Relaxed structures from a DFT study of a free-standing (110) film of 7 cation layers cut from polar orthorhombic (Pca21) Hf0.5Zr0.5O2; polar axis c, Hf and Zr in alternate planes, bare

They can include metastable forms, forms that only their symmetry keeps from distorting, and reference structures, such as a clean host or a free molecule. Many lattices were held, and may come from another functional. Learned potentials proposed many of the starting structures, and made any amorphous part.

A film (7 Hf, 28 O and 7 Zr atoms), relaxed in r2SCAN+rVV10:
42
Lattice="5.0607 0 0 0 7.2744 0 0 0 25.9" pbc="T T F"
O 2.875 0.882 7.035
O 0.037 5.279 7.009
O 2.478 5.373 7.191
Zr 1.224 3.676 7.423
O 0.401 1.742 7.543
Hf 1.309 7.021 7.497
O 3.032 3.284 8.325
Zr 3.746 1.43 8.776
Hf 3.773 5.233 8.76
O 5.027 6.91 9.109
O 0.489 4.065 9.207
O 2.478 6.975 9.216
O 5.042 1.793 10.606
O 3.063 4.653 10.616
O 2.505 1.892 10.733
Zr 1.215 0.086 10.904
Hf 1.263 3.542 11.044
O 0.561 5.512 11.505
O 3.087 7.045 11.945
Hf 3.764 1.706 12.453
Zr 3.778 5.239 12.559
O 5.05 3.364 12.732
O 0.536 0.658 12.83
O 2.521 3.503 12.808
O 3.075 1.153 14.292
O 5.047 5.567 14.251
O 2.503 5.694 14.362
Zr 1.256 3.824 14.476
Hf 1.27 0.12 14.628
O 0.612 2.051 15.224
O 3.142 3.541 15.502
Hf 3.77 5.49 16.062
Zr 3.761 1.81 16.384
O 0.603 4.49 16.419
O 5.027 7.19 16.358
O 2.527 7.256 16.508
O 3.171 4.783 17.816
Zr 1.171 0.417 17.986
O 2.422 2.117 18.003
O 5.026 2.066 18.028
Hf 1.395 4.039 18.123
O 0.949 5.895 18.891
